Relaxed point defects in HgW7N28Si14 (P-6)

Each is one defect in a periodic cell, named by the atoms that it adds and removes. Nearby atoms may have rearranged, and its site needn't be the most stable one. Unless it was free, the lattice is the bulk crystal's, which may come from another functional.

One interstitial W atom (Hg3N84Si42W22, charge +2, atomic moments summing to 1.8 μB), loosely relaxed in r2SCAN+rVV10:
151
Lattice="0 0 13.0496 11.4785 6.6271 0 0 13.2543 0" pbc="T T T"
W 3.276 9.479 0.016
W 5.473 11.381 0.016
W 2.726 12.333 0.016
N 7.651 4.437 1.248
N 4.917 5.386 1.248
N 9.84 6.331 1.248
N 9.29 9.171 1.25
N 10.932 13.905 1.25
N 8.197 14.849 1.249
N 0.551 1.591 1.253
N 2.732 3.489 1.25
N -0.001 4.438 1.252
N 2.187 6.339 1.253
N 7.104 7.279 1.251
N 4.368 8.219 1.253
N 1.637 9.165 1.254
N 6.564 10.12 1.253
N 3.825 11.065 1.265
N 1.089 12.017 1.253
N 8.737 12.009 1.253
N 6.018 12.958 1.254
N 3.274 13.909 1.253
N 5.464 15.797 1.251
N 10.385 16.745 1.251
Si 0.539 1.604 2.988
Si 2.731 3.492 2.987
Si 7.651 4.437 2.986
Si 4.919 5.381 2.986
Si 2.182 6.322 2.988
Si 9.835 6.331 2.986
Si 7.107 7.273 2.988
Si 4.381 8.217 2.977
Si 1.626 9.171 2.978
Si 9.292 9.17 2.987
Si 6.563 10.107 2.978
Si 3.825 11.064 2.981
Si 11.477 11.064 2.99
Si 1.081 12.006 2.977
Si 8.753 12.013 2.988
Si 6.012 12.97 2.978
Si 3.284 13.915 2.977
Si 10.929 13.903 2.987
Si 8.199 14.853 2.986
Si 5.466 15.802 2.989
Si 10.379 16.744 2.989
N 3.825 2.228 3.486
N 1.093 3.174 3.483
N 6.011 4.123 3.478
N 3.278 5.069 3.481
N 0.545 6.016 3.483
N 8.198 6.014 3.478
N 5.464 6.962 3.485
N 2.734 7.916 3.51
N 10.385 7.907 3.481
N 7.65 8.855 3.486
N 4.919 9.8 3.485
N 2.183 10.748 3.485
N 9.836 10.748 3.483
N 7.096 11.693 3.51
N 4.372 12.644 3.485
N 1.644 13.583 3.51
N 9.289 13.588 3.481
N 6.557 14.535 3.485
N 11.477 15.482 3.486
N 8.743 16.428 3.478
N 10.931 18.323 3.485
Hg 3.122 9.029 6.175
Hg 5.944 11.468 6.176
Hg 2.423 12.694 6.174
W 3.827 11.066 7.804
N 4.894 9.829 9.533
N 2.22 10.756 9.532
N 4.36 12.609 9.533
N 3.825 2.225 9.554
N 1.091 3.176 9.558
N 6.011 4.12 9.56
N 3.279 5.067 9.557
N 0.544 6.015 9.558
N 8.195 6.016 9.56
N 5.463 6.964 9.554
N 2.729 7.903 9.555
N 10.382 7.909 9.557
N 0.002 8.857 9.554
N 7.648 8.858 9.554
N 9.838 10.749 9.558
N 7.111 11.697 9.554
N 1.634 13.594 9.555
N 9.292 13.591 9.557
N 6.557 14.534 9.554
N 8.746 16.431 9.56
N 10.933 18.324 9.554
Si 0.536 1.608 10.054
Si 2.729 3.492 10.051
Si 7.651 4.437 10.053
Si 4.918 5.379 10.051
Si 2.181 6.318 10.054
Si 9.832 6.334 10.051
Si 7.105 7.276 10.053
Si 4.364 8.201 10.059
Si 1.63 9.149 10.058
Si 9.293 9.172 10.051
Si 6.581 10.123 10.059
Si 11.477 11.065 10.053
Si 1.075 12.03 10.058
Si 8.758 12.014 10.054
Si 6.035 12.963 10.058
Si 3.262 13.923 10.059
Si 10.93 13.902 10.051
Si 8.202 14.855 10.051
Si 5.466 15.8 10.053
Si 10.382 16.746 10.053
Si 3.825 11.065 10.21
N 0.545 1.597 11.789
N 2.732 3.49 11.788
N -0.001 4.438 11.792
N 7.651 4.437 11.79
N 4.918 5.385 11.788
N 2.185 6.331 11.789
N 9.839 6.33 11.788
N 7.102 7.281 11.79
N 4.373 8.241 11.786
N 1.647 9.185 11.786
N 9.29 9.171 11.788
N 6.542 10.119 11.786
N 1.105 12.002 11.785
N 8.744 12.011 11.789
N 5.997 12.951 11.785
N 3.286 13.891 11.786
N 10.931 13.905 11.788
N 8.197 14.851 11.788
N 5.463 15.795 11.79
N 10.388 16.746 11.79
N 3.825 11.065 11.864
W 2.185 1.914 13.042
W 4.372 3.807 13.044
W 1.639 4.753 13.046
W 6.558 5.699 13.044
W 3.825 6.645 13.041
W 11.476 6.646 13.041
W 1.09 7.593 13.041
W 8.744 7.592 13.044
W 6.012 8.539 13.047
W 10.931 9.486 13.046
W 0.544 10.433 13.047
W 8.199 10.432 13.042
W 10.384 12.326 13.046
W 7.651 13.274 13.041
W 4.919 14.221 13.047
W 9.838 15.167 13.044
W 7.104 16.113 13.044
W 9.291 18.007 13.044

One interstitial W atom (Hg3N84Si42W22, charge -2), loosely relaxed in r2SCAN+rVV10:
151
Lattice="0 0 13.0496 11.4785 6.6271 0 0 13.2543 0" pbc="T T T"
W 5.948 8.545 0.036
W 3.227 9.484 0.017
W 8.151 10.411 0.007
W 5.418 11.377 0.024
W 2.691 12.323 0.006
W 10.338 12.303 -0.001
W 7.607 13.253 0.008
W 4.883 14.216 -0.001
N 0.495 1.573 1.23
N 2.691 3.477 1.242
N 7.615 4.431 1.203
N 4.88 5.371 1.237
N 9.788 6.307 1.204
N 7.059 7.261 1.246
N 9.249 9.141 1.24
N 11.434 11.04 1.247
N 1.041 12.002 1.235
N 10.883 13.887 1.248
N 8.155 14.844 1.235
N 5.433 15.8 1.235
N 10.334 16.736 1.208
N 2.138 6.314 1.252
N 4.309 8.212 1.275
N 1.585 9.161 1.252
N 6.513 10.115 1.28
N 3.776 11.062 1.274
N 8.702 11.987 1.261
N 5.969 12.955 1.27
N 3.238 13.904 1.254
Si 7.613 4.427 2.929
Si 9.792 6.311 2.932
Si 10.339 16.733 2.934
Si 0.503 1.579 2.956
Si 2.69 3.478 2.969
Si 4.875 5.376 2.962
Si 2.136 6.318 2.981
Si 7.06 7.263 2.968
Si 4.321 8.212 2.999
Si 1.589 9.161 2.978
Si 9.244 9.153 2.965
Si 6.512 10.106 3.004
Si 11.432 11.046 2.975
Si 3.778 11.056 3
Si 1.046 11.998 2.961
Si 8.699 11.996 2.988
Si 5.97 12.95 2.996
Si 3.236 13.896 2.981
Si 10.881 13.891 2.98
Si 8.155 14.841 2.963
Si 5.426 15.789 2.962
N 8.157 5.999 3.448
N 11.427 15.476 3.45
N 8.702 16.423 3.432
N 10.884 18.306 3.437
N 3.788 2.221 3.475
N 1.05 3.155 3.47
N 5.975 4.116 3.455
N 3.236 5.056 3.474
N 0.497 5.997 3.477
N 5.42 6.948 3.483
N 2.677 7.896 3.491
N 10.34 7.888 3.451
N 7.609 8.838 3.486
N 4.869 9.79 3.504
N 2.135 10.739 3.484
N 9.793 10.727 3.479
N 7.06 11.685 3.502
N 4.327 12.636 3.496
N 1.594 13.576 3.47
N 9.241 13.576 3.468
N 6.516 14.532 3.478
Hg 10.252 6.513 6.397
Hg 7.297 17.164 6.446
Hg 10.298 15.424 6.589
W 9.432 17.749 8.055
N 5.959 4.125 9.531
N 10.337 7.894 9.529
N 3.801 2.226 9.555
N 1.055 3.144 9.552
N 3.233 5.055 9.554
N 0.507 5.968 9.56
N 5.343 6.997 9.574
N 2.675 7.893 9.568
N 0 8.771 9.602
N 7.573 8.92 9.579
N 4.877 9.799 9.588
N 2.203 10.711 9.574
N 9.795 10.705 9.561
N 7.053 11.699 9.58
N 4.33 12.627 9.577
N 9.259 13.501 9.568
N 1.641 13.591 9.555
N 6.492 14.495 9.561
N 8.686 16.228 9.596
N 11.079 18.279 9.569
N 7.955 6.226 9.68
Si 7.71 4.505 9.806
Si 9.699 6.214 9.786
Si 0.483 1.554 10.029
Si 2.694 3.475 10.041
Si 4.889 5.378 10.035
Si 9.243 9.119 10.042
Si 11.435 11.022 10.045
Si 5.453 15.816 10.036
Si 10.358 16.701 9.973
Si 2.139 6.309 10.05
Si 6.94 7.396 10.114
Si 4.284 8.233 10.076
Si 1.595 9.152 10.065
Si 6.503 10.144 10.086
Si 3.799 11.053 10.082
Si 1.136 11.999 10.054
Si 8.708 11.956 10.064
Si 5.958 12.949 10.071
Si 3.257 13.913 10.057
Si 10.893 13.859 10.057
Si 8.142 14.745 10.059
N 7.619 4.429 11.704
N 9.788 6.3 11.699
N 10.35 16.719 11.746
N 0.503 1.581 11.77
N 2.688 3.477 11.78
N 4.867 5.382 11.776
N 2.139 6.319 11.789
N 6.999 7.331 11.831
N 4.311 8.233 11.813
N 1.607 9.159 11.801
N 9.238 9.154 11.782
N 6.498 10.12 11.821
N 11.431 11.043 11.785
N 3.791 11.06 11.816
N 1.084 12 11.787
N 8.695 11.978 11.801
N 5.966 12.941 11.807
N 3.248 13.897 11.794
N 10.886 13.867 11.794
N 8.149 14.797 11.791
N 5.425 15.787 11.776
W 2.14 1.898 13.036
W 4.332 3.798 13.03
W 1.593 4.736 13.039
W 6.517 5.688 13.01
W 3.778 6.637 13.047
W 11.422 6.623 13.001
W 1.044 7.577 13.046
W 8.696 7.568 13.011
W 10.884 9.463 13.032
W 0.5 10.422 13.025
W 9.794 15.148 13.024
W 7.072 16.111 13.004
W 9.244 17.996 12.973

One interstitial W atom (Hg3N84Si42W22, charge -4, atomic moments summing to 1.5 μB), loosely relaxed in r2SCAN+rVV10:
151
Lattice="0 0 13.0496 11.4785 6.6271 0 0 13.2543 0" pbc="T T T"
W 0.009 0.005 0.012
W 2.215 1.9 0.041
W 4.34 3.782 0.032
W 1.662 4.705 0.023
W 6.554 5.677 0.01
W 3.823 6.622 0.006
W 1.097 7.567 0.004
W 8.747 7.572 0.012
W 6.009 8.52 0.008
W 3.281 9.471 0.005
W 10.94 9.465 0.009
W 0.551 10.415 0.012
W 8.198 10.414 0.011
W 5.462 11.362 0.011
W 2.744 12.342 0.026
W 10.388 12.304 0.009
W 7.646 13.253 0.015
W 4.889 14.193 0.036
W 9.841 15.144 0.014
W 7.105 16.093 0.029
W 9.294 17.99 0.016
N 0.543 1.579 1.276
N 2.739 3.475 1.333
N 7.658 4.424 1.274
N 4.915 5.376 1.272
N 2.189 6.313 1.271
N 9.84 6.312 1.271
N 7.103 7.258 1.268
N 4.371 8.206 1.266
N 1.642 9.147 1.265
N 9.289 9.152 1.268
N 6.558 10.094 1.268
N 3.827 11.04 1.27
N 11.474 11.046 1.27
N 1.09 11.988 1.272
N 8.747 11.99 1.269
N 6.014 12.928 1.28
N 3.284 13.889 1.332
N 10.936 13.883 1.267
N 8.207 14.828 1.274
N 5.463 15.779 1.288
N 10.388 16.724 1.27
Si 0.544 1.578 2.999
Si 2.732 3.472 3.046
Si 0 4.414 2.991
Si 7.651 4.419 2.998
Si 4.916 5.368 2.994
Si 2.189 6.309 2.993
Si 9.837 6.312 2.996
Si 7.104 7.258 2.995
Si 4.373 8.206 2.991
Si 1.641 9.152 2.989
Si 9.291 9.151 2.993
Si 6.558 10.097 2.994
Si 3.825 11.046 2.991
Si 1.092 11.993 2.993
Si 8.746 11.987 2.994
Si 6.011 12.934 3.008
Si 3.276 13.884 3.043
Si 10.934 13.882 2.991
Si 8.198 14.829 2.997
Si 5.465 15.778 3.002
Si 10.384 16.726 2.994
N 1.081 3.158 3.506
N 6.014 4.109 3.48
N 3.283 5.062 3.526
N 0.547 5.996 3.499
N 8.198 5.997 3.501
N 5.466 6.947 3.501
N 2.733 7.892 3.5
N 10.375 7.888 3.49
N 0 8.834 3.498
N 7.65 8.835 3.5
N 4.919 9.78 3.5
N 2.184 10.726 3.498
N 9.837 10.728 3.5
N 7.112 11.668 3.497
N 4.372 12.61 3.506
N 1.627 13.562 3.501
N 9.295 13.566 3.5
N 6.565 14.516 3.491
N 8.746 16.408 3.5
N 10.927 18.3 3.5
N 3.833 15.466 3.559
Hg 0.685 1.475 6.483
Hg 5.469 13.421 6.506
Hg 5.614 3.702 6.619
W 3.366 2.039 6.809
Si 2.748 3.368 8.714
Si 3.263 13.979 8.781
N 3.276 5.06 9.426
N 1.08 3.167 9.491
N 4.367 12.618 9.466
N 1.633 13.554 9.515
N 3.849 2.227 9.58
N 6.013 4.094 9.622
N 0.544 5.992 9.57
N 8.204 5.995 9.586
N 5.463 6.934 9.585
N 2.727 7.885 9.581
N 10.405 7.894 9.606
N -0.001 8.834 9.581
N 7.653 8.837 9.579
N 4.911 9.785 9.583
N 2.183 10.73 9.575
N 9.839 10.736 9.59
N 7.097 11.686 9.59
N 9.289 13.573 9.584
N 6.552 14.526 9.613
N 8.745 16.409 9.59
N 10.938 18.3 9.594
Si 4.86 5.326 10.048
Si 2.208 6.251 10.042
Si 0.644 1.6 10.058
Si 0.045 4.388 10.062
Si 7.641 4.417 10.082
Si 9.857 6.324 10.072
Si 7.098 7.253 10.07
Si 4.369 8.202 10.065
Si 9.311 9.149 10.07
Si 1.648 9.154 10.071
Si 6.551 10.106 10.066
Si 3.821 11.102 10.052
Si 1.126 12.033 10.071
Si 8.739 11.989 10.075
Si 5.948 12.957 10.06
Si 10.938 13.875 10.071
Si 8.181 14.83 10.083
Si 5.399 15.769 10.121
Si 10.388 16.731 10.078
N 0.575 1.585 11.8
N 0.013 4.411 11.803
N 4.896 5.355 11.796
N 2.194 6.29 11.788
N 9.84 6.31 11.81
N 7.106 7.257 11.806
N 4.372 8.205 11.802
N 1.639 9.153 11.804
N 9.29 9.152 11.808
N 6.559 10.097 11.804
N 3.825 11.066 11.795
N 1.104 12 11.809
N 8.743 11.994 11.808
N 5.99 12.939 11.803
N 10.933 13.883 11.804
N 8.2 14.833 11.817
N 5.458 15.776 11.845
N 10.386 16.723 11.811
N 7.656 17.669 11.817
N 2.738 3.467 11.908
N 3.284 13.892 11.909

One interstitial W atom (Hg3N84Si42W22, charge +1, atomic moments summing to 0.9 μB), loosely relaxed in r2SCAN+rVV10:
151
Lattice="0 0 13.0496 11.4785 6.6271 0 0 13.2543 0" pbc="T T T"
W 3.277 9.483 0.008
W 5.472 11.383 0.009
W 2.728 12.334 0.009
N 0.548 1.597 1.25
N 2.733 3.491 1.249
N 7.652 4.439 1.247
N 4.918 5.386 1.247
N 2.187 6.335 1.249
N 9.839 6.333 1.248
N 7.104 7.28 1.25
N 4.37 8.22 1.249
N 1.637 9.167 1.25
N 9.291 9.173 1.25
N 6.565 10.121 1.249
N 1.088 12.018 1.249
N 8.743 12.013 1.25
N 10.933 13.907 1.249
N 8.199 14.853 1.248
N 5.465 15.799 1.25
N 10.385 16.747 1.25
N 0 4.44 1.251
N 3.826 11.068 1.258
N 6.018 12.96 1.252
N 3.275 13.91 1.252
Si 0.541 1.604 2.983
Si 2.732 3.492 2.985
Si -0.001 4.439 2.987
Si 7.651 4.439 2.984
Si 4.919 5.384 2.983
Si 2.183 6.326 2.982
Si 9.836 6.332 2.984
Si 7.106 7.276 2.986
Si 4.378 8.221 2.978
Si 1.631 9.173 2.978
Si 9.292 9.172 2.985
Si 6.561 10.111 2.976
Si 3.825 11.066 2.982
Si 1.085 12.009 2.975
Si 8.752 12.014 2.983
Si 6.012 12.967 2.98
Si 3.283 13.912 2.98
Si 10.931 13.906 2.985
Si 8.199 14.854 2.984
Si 5.466 15.802 2.986
Si 10.381 16.746 2.986
N 3.825 2.23 3.483
N 1.093 3.175 3.48
N 6.012 4.124 3.477
N 3.278 5.07 3.478
N 0.546 6.017 3.48
N 8.198 6.016 3.477
N 5.464 6.963 3.48
N 2.732 7.912 3.489
N 10.384 7.91 3.48
N 7.651 8.857 3.482
N 4.92 9.802 3.469
N 9.837 10.75 3.481
N 2.183 10.75 3.469
N 7.103 11.695 3.491
N 4.373 12.645 3.478
N 1.64 13.588 3.491
N 9.291 13.59 3.479
N 6.559 14.537 3.482
N 11.477 15.484 3.481
N 8.744 16.431 3.477
N 10.931 18.325 3.481
Hg 3.115 8.999 6.262
Hg 6.009 11.324 6.272
Hg 2.28 12.619 6.269
W 3.821 11.047 7.776
N 4.367 12.629 9.547
N 3.824 2.229 9.555
N 1.091 3.179 9.559
N 6.012 4.12 9.559
N 3.279 5.068 9.558
N 0.545 6.016 9.559
N 8.195 6.018 9.559
N 5.464 6.961 9.555
N 2.73 7.904 9.564
N 10.382 7.912 9.558
N 7.653 8.858 9.555
N 4.911 9.816 9.552
N 2.199 10.757 9.55
N 9.84 10.751 9.56
N 7.116 11.698 9.566
N 1.63 13.599 9.566
N 9.293 13.592 9.558
N 6.561 14.536 9.555
N 11.477 15.484 9.555
N 8.746 16.433 9.56
N 10.929 18.328 9.554
Si 0.538 1.608 10.057
Si 2.731 3.493 10.051
Si 0 4.44 10.054
Si 7.651 4.439 10.052
Si 4.918 5.38 10.05
Si 2.183 6.323 10.055
Si 9.833 6.336 10.051
Si 7.104 7.279 10.051
Si 4.369 8.209 10.054
Si 1.631 9.159 10.054
Si 9.293 9.175 10.052
Si 6.576 10.123 10.057
Si 1.079 12.027 10.056
Si 8.756 12.016 10.057
Si 6.029 12.962 10.054
Si 3.267 13.918 10.054
Si 10.931 13.905 10.051
Si 8.202 14.855 10.051
Si 5.465 15.798 10.052
Si 10.385 16.748 10.051
Si 3.826 11.07 10.169
N 0.544 1.602 11.791
N 2.733 3.491 11.788
N 0 4.44 11.791
N 7.652 4.439 11.789
N 4.919 5.385 11.787
N 2.185 6.331 11.789
N 9.837 6.333 11.787
N 7.103 7.281 11.788
N 4.373 8.236 11.786
N 1.644 9.182 11.786
N 9.291 9.174 11.788
N 6.55 10.12 11.788
N 3.826 11.068 11.843
N 1.1 12.008 11.788
N 8.748 12.014 11.791
N 6.004 12.956 11.788
N 3.283 13.898 11.788
N 10.932 13.907 11.788
N 8.198 14.853 11.787
N 5.464 15.797 11.788
N 10.387 16.748 11.788
W 2.185 1.915 13.042
W 4.372 3.807 13.043
W 1.64 4.754 13.045
W 6.558 5.701 13.043
W 3.826 6.647 13.04
W 11.476 6.649 13.041
W 1.092 7.594 13.041
W 8.744 7.595 13.043
W 6.012 8.541 13.044
W 10.931 9.489 13.046
W 0.545 10.435 13.044
W 8.2 10.435 13.042
W 10.386 12.329 13.045
W 7.653 13.276 13.042
W 4.919 14.222 13.045
W 9.839 15.169 13.043
W 7.105 16.115 13.043
W 9.291 18.009 13.043

One interstitial W atom (Hg3N84Si42W22, charge -1, atomic moments summing to 0.5 μB), relaxed in r2SCAN+rVV10:
151
Lattice="0 0 13.0496 11.4785 6.6271 0 0 13.2543 0" pbc="T T T"
W 5.961 8.524 0.003
W 3.233 9.469 0
W 8.153 10.406 -0.001
W 5.422 11.36 0.007
W 7.609 13.243 0
N 0.502 1.57 1.238
N 2.693 3.471 1.244
N 7.613 4.419 1.216
N 4.881 5.364 1.239
N 2.14 6.309 1.246
N 9.793 6.304 1.217
N 7.062 7.254 1.238
N 9.25 9.139 1.242
N 1.59 9.154 1.241
N 11.435 11.037 1.245
N 1.046 11.992 1.237
N 10.884 13.884 1.24
N 8.157 14.832 1.237
N 5.431 15.784 1.241
N 10.336 16.729 1.217
N 4.323 8.203 1.255
N 6.515 10.096 1.261
N 3.781 11.046 1.259
N 8.704 11.983 1.254
N 5.97 12.939 1.26
N 3.239 13.888 1.253
Si 7.614 4.417 2.943
Si 9.795 6.304 2.945
Si 10.34 16.725 2.949
Si 0.507 1.573 2.966
Si 2.691 3.47 2.975
Si 4.875 5.367 2.968
Si 2.139 6.311 2.977
Si 7.061 7.256 2.967
Si 4.326 8.203 2.985
Si 9.247 9.147 2.971
Si 1.594 9.152 2.971
Si 6.515 10.095 2.99
Si 3.781 11.044 2.989
Si 11.435 11.041 2.976
Si 1.049 11.989 2.967
Si 8.702 11.987 2.984
Si 5.971 12.937 2.99
Si 3.238 13.884 2.983
Si 10.886 13.883 2.975
Si 8.157 14.829 2.967
Si 5.425 15.776 2.969
N 11.432 15.466 3.444
N 8.701 16.411 3.447
N 3.786 2.21 3.476
N 1.051 3.15 3.471
N 5.975 4.104 3.461
N 3.237 5.049 3.472
N 0.5 5.991 3.471
N 8.157 5.992 3.45
N 5.424 6.94 3.475
N 2.685 7.888 3.475
N 10.342 7.88 3.46
N 7.61 8.829 3.477
N 4.874 9.78 3.487
N 2.139 10.729 3.476
N 9.796 10.721 3.476
N 7.063 11.673 3.487
N 4.33 12.623 3.487
N 1.595 13.566 3.474
N 9.246 13.567 3.47
N 6.518 14.518 3.477
N 10.886 18.301 3.451
Hg 7.166 4.201 6.434
Hg 10.007 6.684 6.417
Hg 10.526 15.911 6.587
W 9.271 17.926 8.104
N 3.792 2.216 9.556
N 1.057 3.153 9.554
N 5.945 4.104 9.561
N 3.23 5.052 9.554
N 0.502 5.982 9.557
N 8.06 6.116 9.603
N 5.38 6.965 9.558
N 2.68 7.89 9.56
N 10.352 7.907 9.559
N 7.594 8.877 9.561
N 4.878 9.784 9.57
N 2.18 10.717 9.561
N 9.797 10.714 9.558
N 7.057 11.678 9.569
N 4.328 12.616 9.568
N 9.25 13.519 9.56
N 1.635 13.591 9.554
N 6.487 14.485 9.559
N 11.454 15.43 9.58
N 8.651 16.271 9.604
N 11.022 18.329 9.592
Si 0.506 1.572 10.043
Si 2.694 3.473 10.045
Si 7.636 4.43 9.956
Si 4.875 5.369 10.044
Si 2.137 6.31 10.046
Si 9.782 6.285 9.96
Si 9.248 9.138 10.047
Si 11.436 11.034 10.046
Si 10.886 13.873 10.047
Si 5.433 15.786 10.048
Si 10.331 16.728 9.962
Si 7.005 7.321 10.06
Si 4.305 8.213 10.058
Si 1.59 9.151 10.053
Si 6.51 10.113 10.065
Si 3.794 11.04 10.064
Si 1.122 12.005 10.051
Si 8.705 11.964 10.056
Si 5.958 12.928 10.064
Si 3.255 13.899 10.055
Si 8.131 14.752 10.056
N 7.611 4.42 11.74
N 9.794 6.307 11.741
N 10.341 16.724 11.743
N 0.512 1.576 11.78
N 2.692 3.47 11.783
N 4.87 5.371 11.781
N 2.141 6.311 11.784
N 7.039 7.282 11.791
N 4.321 8.212 11.794
N 1.603 9.152 11.789
N 9.243 9.151 11.784
N 6.509 10.102 11.8
N 3.79 11.046 11.8
N 11.434 11.039 11.784
N 1.076 11.996 11.785
N 8.699 11.977 11.793
N 5.967 12.93 11.799
N 3.247 13.887 11.792
N 10.885 13.872 11.785
N 8.147 14.801 11.788
N 5.424 15.772 11.784
W 2.146 1.892 13.039
W 4.332 3.787 13.035
W 1.596 4.731 13.038
W 6.517 5.68 13.02
W 3.78 6.628 13.041
W 11.432 6.622 13.019
W 1.046 7.571 13.038
W 8.701 7.567 13.021
W 10.888 9.459 13.035
W 0.499 10.416 13.022
W 2.695 12.309 13.048
W 10.341 12.301 13.042
W 4.88 14.201 13.048
W 9.793 15.146 13.022
W 7.068 16.095 13.02
W 9.248 17.985 12.998

One interstitial Si atom (Hg3N84Si43W21, charge +2), loosely relaxed in r2SCAN+rVV10:
151
Lattice="0 0 13.0496 11.4785 6.6271 0 0 13.2543 0" pbc="T T T"
W 1.609 4.752 -0.001
W 6.525 5.701 0
W 3.793 6.646 0
W 11.449 6.649 0
W 1.065 7.593 0.002
W 5.981 8.542 0
W 3.247 9.486 0.002
W 0.516 10.431 0.011
W 8.168 10.43 -0.001
W 5.431 11.379 0.001
W 10.355 12.323 0
W 7.619 13.272 0.002
W 9.811 15.166 0.001
W 9.263 18.009 0
N 5.437 15.797 1.249
N 0.515 1.598 1.254
N 2.702 3.49 1.253
N 7.636 4.419 1.254
N 4.889 5.381 1.254
N 2.154 6.33 1.257
N 9.807 6.33 1.252
N 7.077 7.277 1.254
N 4.342 8.223 1.257
N 1.606 9.169 1.263
N 9.261 9.171 1.254
N 6.529 10.119 1.255
N 3.792 11.065 1.256
N 11.447 11.065 1.254
N 1.058 12.012 1.258
N 8.714 12.012 1.253
N 5.98 12.962 1.257
N 3.246 13.903 1.253
N 10.899 13.906 1.253
N 8.174 14.877 1.259
N 10.326 16.741 1.278
Si 0.517 1.601 2.99
Si 2.698 3.491 2.989
Si 7.584 4.482 2.951
Si 4.872 5.393 2.985
Si 2.154 6.331 2.993
Si 9.813 6.344 2.979
Si 7.068 7.293 2.985
Si 4.339 8.227 2.994
Si 1.619 9.17 2.997
Si 9.261 9.172 2.991
Si 6.524 10.117 2.992
Si 3.794 11.064 2.994
Si 11.447 11.062 2.99
Si 1.075 12.019 2.991
Si 8.711 11.995 2.984
Si 5.971 12.946 2.992
Si 3.247 13.905 2.99
Si 10.908 13.898 2.979
Si 8.147 14.803 2.96
Si 5.42 15.795 2.977
Si 10.401 16.757 2.99
N 3.795 2.229 3.483
N 1.061 3.176 3.484
N 5.98 4.121 3.483
N 3.245 5.068 3.487
N 0.512 6.016 3.489
N 8.168 6.017 3.483
N 5.436 6.96 3.489
N 2.701 7.907 3.49
N 10.354 7.909 3.487
N 7.621 8.857 3.488
N 4.887 9.802 3.486
N 2.152 10.75 3.492
N 9.807 10.749 3.487
N 7.074 11.696 3.487
N 4.338 12.643 3.487
N 1.608 13.593 3.488
N 9.259 13.587 3.48
N 6.527 14.54 3.494
N 11.444 15.48 3.504
N 10.901 18.33 3.499
N 8.699 16.436 3.633
Si 8.331 16.368 5.636
Hg 6.831 5.412 6.491
Hg 9.659 14.21 6.585
Hg 10.194 17.689 6.854
N 10.892 18.313 9.524
N 3.793 2.227 9.562
N 1.061 3.174 9.564
N 5.982 4.122 9.56
N 3.248 5.068 9.565
N 0.513 6.016 9.562
N 8.167 6.012 9.558
N 5.434 6.96 9.56
N 2.699 7.909 9.566
N 10.353 7.906 9.559
N 7.62 8.854 9.563
N 4.887 9.801 9.564
N 2.152 10.747 9.56
N 9.807 10.75 9.562
N 7.075 11.695 9.563
N 4.341 12.641 9.565
N 1.605 13.586 9.562
N 9.262 13.589 9.558
N 6.529 14.536 9.558
N 11.443 15.483 9.561
N 8.716 16.43 9.552
Si 0.516 1.599 10.057
Si 2.7 3.49 10.055
Si 7.614 4.438 10.069
Si 4.883 5.385 10.06
Si 2.156 6.33 10.058
Si 9.801 6.343 10.065
Si 7.069 7.283 10.059
Si 4.34 8.226 10.057
Si 1.614 9.17 10.063
Si 9.259 9.172 10.054
Si 6.525 10.117 10.055
Si 3.797 11.063 10.056
Si 11.448 11.062 10.057
Si 1.075 12.012 10.059
Si 8.71 12.002 10.061
Si 5.979 12.955 10.056
Si 3.249 13.904 10.054
Si 10.907 13.899 10.069
Si 8.16 14.847 10.065
Si 5.429 15.795 10.054
Si 10.353 16.731 10.084
N 0.514 1.596 11.793
N 2.701 3.49 11.793
N 7.624 4.437 11.796
N 4.891 5.385 11.795
N 2.154 6.332 11.795
N 9.812 6.323 11.792
N 7.075 7.274 11.794
N 4.341 8.223 11.795
N 1.604 9.173 11.799
N 9.262 9.171 11.791
N 6.527 10.119 11.794
N 3.792 11.063 11.795
N 11.447 11.066 11.794
N 1.048 12.004 11.792
N 8.713 12.016 11.795
N 5.983 12.959 11.795
N 3.245 13.903 11.792
N 10.899 13.907 11.798
N 8.172 14.852 11.795
N 5.435 15.797 11.79
N 10.356 16.75 11.803
W 2.154 1.912 13.048
W 4.338 3.805 13.046
W 8.715 7.597 13.047
W 10.901 9.487 13.048
W 2.699 12.325 13.048
W 4.884 14.218 13.046
W 7.07 16.112 13.041
